Relaxed structures: amorphous Ge45S55

A learned potential made each cell by melting and quenching, and DFT then relaxed it at 0 K.

A cell of the glass, with its volume free (Ge45S55), relaxed in r2SCAN+rVV10:
100
Lattice="13.3841 0 0 0 13.3841 0 0 0 13.3841" pbc="T T T"
Ge 0.095 9.558 0.174
S 0.157 2.491 0.54
S 7.109 11.791 0.522
Ge 5.705 5.402 0.589
Ge 2.476 6.938 0.588
S 9.967 3.245 0.771
S 7.783 6.511 0.955
Ge 12.827 12.972 1.108
S 2.87 0.669 1.24
S 6.803 1.991 1.281
Ge 5.569 9.11 1.325
S 10.648 11.745 1.349
S 3.88 10.595 1.697
Ge 9.94 9.561 1.752
S 4.42 7.159 1.889
S 0.81 7.189 1.993
Ge 5.733 13.183 2.129
Ge 10.801 1.711 2.309
Ge 7.568 10.354 2.347
Ge 12.935 3.18 2.649
Ge 8.425 5.465 2.8
S 10.625 5.734 2.919
S 0.482 11.785 2.905
Ge 7.796 3.096 2.98
Ge 1.997 13.351 3.122
Ge 0.878 5.311 3.264
S 11.305 9.194 3.568
S 2.975 4.878 3.84
S 7.181 12.067 3.802
Ge 3.775 10.591 3.977
S 0.955 1.796 4.102
S 9.315 1.95 4.069
S 6.077 3.203 4.425
S 7.271 6.62 4.39
S 2.048 9.337 4.641
S 3.618 12.757 4.587
Ge 10.792 6.979 4.877
S 5.404 9.423 4.864
S 13.247 6.535 4.975
S 11.08 12.765 5.088
Ge 2.876 2.999 5.194
Ge 3.735 7.932 5.648
Ge 11.126 10.436 5.571
Ge 6.874 4.851 5.692
S 8.846 10.166 6.022
Ge 8.298 12.484 6
Ge 12.531 3.316 6.111
Ge 0.31 9.742 6.539
S 8.83 4.451 6.717
S 0.782 12.073 6.811
S 1.359 3.808 6.9
Ge 12.124 12.989 7.032
S 5.182 5.199 7.14
Ge 0.74 6.068 7.182
S 6.043 1.903 7.506
S 12.361 1.676 7.824
S 3.749 9.191 7.789
S 6.681 11.856 7.753
S 12.1 5.068 7.873
S 7.424 7.679 8.021
S 11.017 8.447 8.016
S 3.078 0.442 8.217
Ge 8.585 5.807 8.531
Ge 8.954 9.62 8.451
Ge 5.842 3.743 8.735
S 11.24 11.778 8.713
Ge 1.581 9.124 8.835
Ge 6.915 0.357 8.859
S 8.958 1.244 8.931
Ge 4.201 11.444 9.057
Ge 10.895 6.569 9.179
Ge 5.142 7.756 9.286
Ge 1.076 13.07 9.393
S 7.514 4.501 10.006
Ge 3.861 1.328 10.094
S 2.058 10.983 10.146
Ge 10.237 13.232 10.121
Ge 11.66 3.005 10.172
S 4.149 3.541 10.165
S 0.549 3.592 10.464
Ge 1.815 7.118 10.461
S 5.612 9.699 10.54
S 5.712 0.189 10.77
Ge 12.663 7.031 11.011
S 9.085 11.792 11.321
S 11.633 0.979 11.398
S 2.23 0.912 11.518
S 8.469 8.6 11.815
S 11.859 9.008 11.853
S 5.345 6.536 11.966
Ge 6.288 8.515 12.332
S 2.146 8.547 12.414
Ge 0.516 4.206 12.581
S 0.42 11.765 12.71
S 12.233 5.658 12.786
Ge 8.515 2.008 12.927
Ge 2.808 12.362 12.876
S 2.621 4.893 13.129
Ge 10.005 7.672 13.287
Ge 9.121 12.87 13.329

A cell of the glass, with its volume free (Ge45S55), relaxed in r2SCAN+rVV10:
100
Lattice="13.3639 0 0 0 13.3639 0 0 0 13.3639" pbc="T T T"
Ge 1.041 6.152 0.013
Ge 1.963 8.808 0.225
S 8.165 2.667 0.437
Ge 3.498 3.23 0.419
Ge 10.489 5.344 0.622
S 11.906 7.062 0.64
S 1.587 2.183 0.89
S 13.139 12.47 0.949
S 11.542 3.236 1.035
S 3.051 11.093 0.978
Ge 12.325 10.251 1.084
Ge 4.922 12.578 1.208
S 9.305 0.1 1.491
Ge 8.258 6.117 1.516
Ge 9.476 11.181 1.533
Ge 6.751 10.94 1.696
S 8.55 8.253 2.004
S 4.649 7.446 2.065
S 4.647 3.718 2.282
S 0.852 9.098 2.346
S 3.772 0.405 2.739
Ge 2.104 10.88 2.99
Ge 5.274 9.398 3.114
Ge 12.278 12.798 3.086
Ge 11.949 2.119 3.186
S 1.348 5.019 3.222
S 7.453 5.147 3.387
S 11.435 5.899 3.73
Ge 5.591 6.388 3.768
Ge 3.183 3.973 3.939
S 9.84 2.375 4.121
S 0.997 12.358 4.183
Ge 12.873 4.187 4.258
Ge 8.652 7.765 4.318
S 11.739 9.691 4.405
S 3.619 10.183 4.477
S 8.888 12.168 4.459
S 6.416 1.712 4.707
Ge 4.37 0.767 4.858
S 6.325 8.255 4.905
Ge 12.033 7.573 5.137
Ge 9.573 10.114 5.178
S 2.698 2.278 5.275
S 4.286 5.423 5.265
Ge 9.823 0.586 5.47
S 0.728 7.173 5.716
S 11.965 0.301 6.066
Ge 10.426 4.587 6.438
S 12.737 4.023 6.496
S 10.53 7.223 6.796
Ge 1.073 9.244 6.806
S 6.144 11.302 6.805
Ge 6.87 1.973 6.867
S 7.05 4.213 6.97
Ge 4.471 12.84 7.027
Ge 12.383 11.326 7.237
S 8.82 1.002 7.432
S 10.022 10.731 7.397
Ge 2.68 11.341 7.973
S 5.273 1.233 8.239
Ge 12.084 1.53 8.205
Ge 5.398 7.242 8.234
S 2.512 7.904 8.195
S 1.169 1.523 8.297
Ge 10.684 8.758 8.526
Ge 5.774 9.818 8.474
Ge 0.737 6.24 8.669
S 10.36 4.301 8.773
Ge 8.206 4.653 8.822
S 7.772 6.88 8.838
S 12.861 9.196 8.803
S 2.462 4.625 9.036
S 12.297 12.575 9.363
Ge 1.227 12.855 9.394
S 7.739 10.164 9.786
S 4.121 10.725 9.79
Ge 1.945 2.602 10.332
S 7.251 3.384 10.369
Ge 2.795 8.698 10.439
Ge 9.015 8.168 10.542
Ge 4.291 4.916 10.565
S 4.743 7.333 10.55
S 0.373 6.473 11.145
S 13.061 2.899 11.22
S 1.547 13.111 11.583
Ge 11.979 7.915 11.723
S 7.126 13.271 11.675
S 10.155 5.008 11.801
Ge 7.576 11.106 11.862
Ge 12.659 0.307 12.009
Ge 4.701 13.328 12.119
Ge 8.104 4.187 12.253
S 4.888 2.289 12.384
S 0.051 9.722 12.381
S 9.662 10.812 12.502
Ge 9.309 0.888 12.714
S 3.232 5.216 12.743
S 6.102 9.951 13.039
S 6.941 5.934 13.088
Ge 0.207 3.719 13.306

A cell of the glass, with its volume free (Ge45S55), relaxed in r2SCAN+rVV10:
100
Lattice="13.6201 0 0 0 13.6201 0 0 0 13.6201" pbc="T T T"
S 11.642 5.603 0.036
S 7.603 10.404 0.057
S 6.387 6.97 0.566
Ge 3.519 1.474 0.824
Ge 7.508 2.038 0.758
S 0.288 8.878 0.949
Ge 9.83 4.79 1.031
Ge 12.853 0.586 1.092
S 2.28 11.77 1.074
Ge 8.591 12.164 1.435
S 9.547 2.578 1.511
Ge 1.441 7.053 1.487
S 9.729 8.188 1.498
Ge 7.554 8.596 1.53
S 12.986 2.966 1.622
S 3.123 3.661 1.638
Ge 1.61 0.186 1.903
S 3.521 7.281 2.142
Ge 5.648 1.112 2.152
S 6.283 12.498 2.207
Ge 1.007 10.48 2.332
Ge 5.332 4.537 2.897
S 0.212 5.977 3.048
Ge 9.955 6.186 3.025
S 12.674 11.345 3.008
Ge 1.065 3.592 3.081
S 6.567 9.216 3.429
Ge 11.166 8.3 3.707
S 7.878 5.88 3.86
S 5.91 2.405 3.972
S 2.365 10.03 4.058
S 1.655 0.055 4.191
Ge 3.71 7.31 4.525
S 8.449 13.072 4.493
Ge 3.435 2.512 4.744
Ge 13.327 12.711 4.679
S 11.895 0.809 4.807
S 4.229 4.904 4.916
Ge 7.683 7.858 4.908
Ge 1.33 6.618 5.057
S 4.719 12.736 5.095
S 9.627 8.889 5.258
S 11.97 4.827 5.363
S 9.087 2.578 5.589
Ge 9.902 0.512 5.784
S 13.528 8.123 6.043
Ge 1.221 9.926 5.976
Ge 6.716 12.888 5.97
S 1.112 2.7 6.318
Ge 0.344 4.792 6.392
Ge 4.261 0.91 6.587
S 13.431 11.554 6.579
Ge 10.402 3.981 6.722
Ge 7.017 5.017 6.748
S 6.415 7.373 6.671
S 7.15 10.887 6.885
S 9.214 5.731 7.263
S 3.047 9.797 7.294
S 6.419 0.909 7.409
S 10.102 13.218 7.833
S 2.749 13.362 7.833
S 3.969 3.575 8.154
Ge 2.558 7.323 8.172
Ge 8.902 11.322 8.172
S 11.531 2.923 8.316
Ge 1.78 3.137 8.48
S 10.184 9.599 8.547
S 0.592 5.134 8.614
Ge 5.853 8.94 9.158
S 13.293 0.187 9.25
Ge 6.854 4.715 9.354
Ge 2.209 10.613 9.448
Ge 1.833 0.9 9.574
S 8.201 2.869 9.583
S 4.517 6.971 9.597
Ge 10.236 3.606 9.991
S 1.439 8.304 10.021
Ge 4.913 3.339 10.223
S 8.046 11.537 10.288
S 10.366 5.778 10.49
S 5.385 1.187 10.629
S 4.279 10.313 10.621
Ge 9.623 9.721 10.835
Ge 9.182 0.026 10.902
Ge 8.161 6.105 10.916
S 7.587 8.276 10.885
Ge 12.41 0.541 11.237
Ge 3.421 8.19 11.41
S 3.002 3.425 11.564
Ge 3.357 0.86 11.723
S 11.054 2.384 11.735
S 11.039 12.486 11.72
S 0.425 0.736 12.679
Ge 13.129 3.937 13.004
S 7.914 0.011 13.149
S 6.587 3.615 13.091
S 1.341 5.882 13.205
Ge 3.582 5.048 13.27
Ge 7.873 5.486 13.287
Ge 5.876 12.157 13.473

A cell of the glass, with its volume free (Ge45S55), relaxed in r2SCAN+rVV10:
100
Lattice="13.4124 0 0 0 13.4124 0 0 0 13.4124" pbc="T T T"
S 1.962 10.524 0.041
S 4.57 4.828 0.14
S 9.116 0.712 0.21
S 8.322 4.259 0.155
Ge 11.139 1.796 0.415
S 1.603 1.919 0.427
Ge 0.598 8.492 0.483
Ge 7.578 2.243 0.638
Ge 7.783 9.361 0.809
S 12.098 13.268 0.903
Ge 3.917 9.4 1.131
S 9.819 7.007 1.156
S 6.434 7.504 1.506
S 2.39 7.455 1.638
S 11.654 3.494 1.713
Ge 9.32 11.377 1.73
Ge 0.649 0.459 1.782
Ge 1.586 11.648 2.078
Ge 8.222 5.58 2.229
S 3.747 12.142 2.43
S 6.594 2.065 2.601
S 12.865 6.35 2.846
Ge 11.055 7.585 2.894
S 11.226 9.849 2.911
Ge 2.245 2.854 3.339
Ge 0.178 9.848 3.276
S 7.697 11.893 3.329
Ge 10.009 3.467 3.399
S 4.988 4.968 3.517
S 10.074 1.142 3.672
Ge 7.939 0.666 3.787
S 0.514 1.327 3.819
Ge 1.269 7.586 3.754
Ge 3.159 5.906 4.501
Ge 4.572 11.605 4.549
S 4.022 1.668 4.575
S 9.663 6.971 4.591
S 3.552 9.378 4.801
Ge 6.656 4.704 5.07
S 11.523 3.849 5.282
S 1.857 4.159 5.525
S 13.299 10.501 5.459
S 7.001 1.386 5.736
S 6.443 7.213 5.774
S 2.713 12.424 5.942
Ge 10.724 5.761 6.143
Ge 2.006 10.311 6.073
Ge 3.539 2.911 6.285
Ge 11.525 1.65 6.573
Ge 4.351 6.607 6.613
S 9.286 12.332 6.647
S 12.388 7.07 6.872
S 5.146 4.377 7.088
S 9.392 8.965 7.33
Ge 8.292 0.787 7.461
S 6.214 10.513 7.45
Ge 4.495 13.12 7.512
S 9.049 5.409 7.616
Ge 7.875 7.31 7.564
S 13.284 2.476 7.835
Ge 0.965 0.491 8.015
S 1.818 9.082 7.994
Ge 8.347 10.836 7.954
S 3.141 1.656 8.135
S 9.858 2.122 8.23
Ge 3.789 7.905 8.746
S 11.948 11.593 8.661
S 1.599 5.245 8.865
Ge 13.017 6.322 8.891
S 6.831 0.616 9.135
Ge 5.103 10.003 9.345
S 6.64 7.312 9.395
S 3.708 11.838 9.555
S 11.655 4.768 9.69
Ge 10.789 9.778 10.041
S 8.761 11.318 10.099
Ge 2.12 10.075 10.207
S 6.341 4.071 10.288
Ge 10.702 12.889 10.323
Ge 3.133 6.127 10.433
S 13.092 7.985 10.371
Ge 0.109 11.59 10.356
Ge 0.3 3.548 10.469
S 0.673 0.357 10.601
Ge 7.854 2.126 10.676
S 3.09 2.595 11.091
Ge 7.758 5.934 11.134
Ge 6.206 9.713 11.601
S 11.437 2.609 11.788
Ge 1.265 7.12 11.838
S 11.787 11.131 11.82
Ge 4.936 3.398 11.904
S 8.189 8.694 12.045
S 4.502 8.243 12.248
Ge 2.662 0.547 12.272
Ge 11.415 4.991 12.251
S 6.091 1.496 12.488
S 0.416 5.059 12.49
Ge 5.935 6.518 12.895
S 6.256 11.038 13.382

A cell of the glass, with its volume free (Ge45S55), relaxed in r2SCAN+rVV10:
100
Lattice="13.7551 0 0 0 13.7551 0 0 0 13.7551" pbc="T T T"
Ge 8.321 5.998 0.007
Ge 5.902 5.233 0.309
S 2.523 10.673 0.325
S 2.237 4.933 0.389
S 0.49 0.01 0.533
Ge 2.796 7.085 0.465
S 12.243 6.585 0.836
S 5.008 7.198 0.969
Ge 1.023 8.823 1.156
S 9.872 9.324 1.51
Ge 10.102 13.695 1.758
S 4.868 12.759 1.991
Ge 9.171 7.263 2.191
S 13.034 3.279 2.342
S 6.462 4.172 2.282
Ge 9.37 11.287 2.507
Ge 3.202 0.616 2.609
Ge 12.684 5.485 2.704
S 7.85 0.667 2.918
Ge 5.511 9.249 3.285
S 0.987 6 3.419
S 1.73 9.468 3.413
Ge 6.326 12.851 3.578
S 7.376 7.626 3.697
S 9.858 3.079 3.785
S 7.42 10.881 3.766
Ge 0.273 11.613 3.757
Ge 6.201 5.648 3.882
S 4.334 2.124 4.033
Ge 10.881 6.509 4.045
S 4.049 6.245 4.086
Ge 12.006 2.815 4.253
S 10.757 11.364 4.349
S 2.423 12.651 4.379
Ge 0.589 7.844 4.557
S 12.154 8.294 4.719
Ge 8.896 1.339 4.847
S 12.746 0.758 4.859
Ge 10.684 13.379 5.326
S 5.128 9.328 5.644
S 6.92 4.674 5.703
S 5.878 13.013 5.731
S 13.701 10.843 5.943
Ge 4.51 1.085 5.954
S 12.557 4.144 5.962
Ge 3.969 7.451 5.965
Ge 2.385 10.597 6.036
Ge 10.599 5.336 6.286
Ge 2.296 0.111 6.359
Ge 0.594 1.983 6.462
S 1.753 7.739 6.506
Ge 7.031 6.641 7.098
Ge 8.194 1.651 7.176
S 10.932 12.989 7.474
Ge 5.868 2.079 7.759
Ge 9.255 3.824 7.797
S 4.75 6.549 7.804
S 11.273 6.821 7.89
S 2.577 12.233 7.903
Ge 8.613 13.013 8.043
Ge 0.111 12.159 8.085
S 13.531 1.356 8.519
S 0.369 4.988 8.92
S 7.715 5.193 8.941
S 5.51 0.201 9.07
S 2.975 2.692 9.443
Ge 11.942 5.335 9.39
S 0.185 10.161 9.386
S 10.739 3.462 9.463
Ge 5.868 3.87 9.516
Ge 0.799 2.932 9.671
S 8.994 0.495 10.115
S 7.579 10.737 10.068
Ge 3.582 4.856 10.19
S 10.577 9.58 10.471
S 3.96 10.76 10.489
S 11.975 13.03 10.706
Ge 6.808 0.722 10.763
Ge 12.418 10.863 10.779
S 1.842 13.085 11.311
S 6.731 2.839 11.374
S 12.186 6.315 11.392
Ge 5.94 11.228 11.423
Ge 9.934 12.857 11.739
S 0.194 2.69 11.83
S 8.612 7.29 11.977
S 2.765 7.675 11.973
Ge 8.922 10.499 11.98
Ge 3.724 9.592 12.348
Ge 10.8 8.016 12.369
S 6.312 13.172 12.486
Ge 1.598 1.148 12.627
Ge 3.831 4.112 12.732
S 13.021 10.479 12.922
Ge 0.926 11.986 13.021
S 5.807 9.771 13.128
S 3.587 1.873 13.338
Ge 11.852 4.621 13.265
S 9.917 0.657 13.389
S 9.585 4.205 13.676

A cell of the glass, with its volume free (Ge45S55), relaxed in r2SCAN+rVV10:
100
Lattice="13.3769 0 0 0 13.3769 0 0 0 13.3769" pbc="T T T"
S 11.147 5.554 0.043
S 11.661 12.326 0.245
S 1.603 5.567 0.504
S 13.016 8.783 0.67
S 4.476 2.919 0.894
Ge 7.286 7.287 0.991
S 7.874 11.332 1.051
Ge 9.843 9.889 1.184
Ge 12.551 2.582 1.427
Ge 6.616 2.997 1.367
Ge 0.988 7.388 1.761
S 4.527 12.037 1.814
Ge 12.585 0.139 1.907
Ge 4.208 7.226 1.894
Ge 9.413 1.121 1.979
S 9.358 7.677 2.067
S 1.38 13.01 2.14
S 10.526 3.139 2.342
S 2.549 8.793 2.391
S 6.013 8.581 2.499
S 7.317 1.36 2.707
S 6.771 4.874 2.666
S 0.886 3.267 2.888
Ge 6.325 11.101 2.876
S 0.033 6.368 3.498
Ge 1.737 1.237 3.632
Ge 10.054 10.73 3.591
Ge 10.738 13.138 3.575
Ge 8.959 5.823 3.68
S 3.694 5.696 3.823
S 3.861 1.648 4.108
S 11.794 9.46 4.511
Ge 0.508 10.744 4.768
S 3.511 11.582 4.824
Ge 5.674 4.671 4.884
Ge 13.119 3.271 5.048
Ge 1.806 6.294 4.974
S 7.139 6.679 5.079
S 0.331 1.044 5.319
S 8.671 10.174 5.333
S 10.244 0.822 5.463
Ge 10.462 3.167 5.509
Ge 4.231 0.145 5.749
Ge 1.571 8.652 5.853
S 6.357 0.462 6.126
S 10.406 6.802 6.211
Ge 10.377 9.073 6.247
S 5.529 9.231 6.157
S 1.248 4.535 6.276
Ge 3.503 10.106 6.531
Ge 8.342 6.303 6.96
S 0.444 11.5 7.005
S 2.761 0.417 7.376
S 7.969 4.214 7.414
S 0.491 7.949 7.724
S 4.302 6.436 7.752
S 11.136 2.897 7.874
Ge 7.082 12.423 7.918
Ge 12.101 0.657 8.114
Ge 5.688 8.186 8.095
S 4.927 3.066 8.269
S 10.793 9.908 8.261
Ge 13.045 9.921 8.324
S 7.865 7.833 8.501
Ge 3.77 11.116 8.803
S 8.009 0.96 9.055
Ge 3.851 1.306 9.149
S 0.341 1.91 9.343
Ge 9.28 3.522 9.308
Ge 4.506 4.936 9.443
S 5.217 12.815 9.483
S 10.552 5.611 9.739
S 5.217 9.613 9.723
Ge 12.748 4.743 9.887
S 11.026 12.771 10.158
Ge 1.818 0.754 10.529
S 0.118 10.468 10.467
Ge 2.053 11.626 10.5
S 2.579 4.464 10.552
S 6.205 5.436 10.705
Ge 8.908 13.307 10.8
S 0.086 6.953 10.868
S 8.246 11.19 10.912
S 3.422 7.891 11.474
Ge 9.347 6.3 11.703
S 10.359 8.453 11.669
Ge 12.472 0.217 11.802
Ge 2.057 6.265 11.786
S 11.026 2.258 11.867
Ge 4.454 1.754 12.249
S 6.906 8.604 12.355
Ge 5.232 6.729 12.469
Ge 6.653 10.89 12.505
S 2.79 11.151 12.54
S 2.143 1.563 12.567
Ge 12.612 3.897 12.615
Ge 12.049 7.449 12.581
S 7.751 3.144 12.809
Ge 9.156 1.375 12.886
Ge 4.636 12.461 12.988
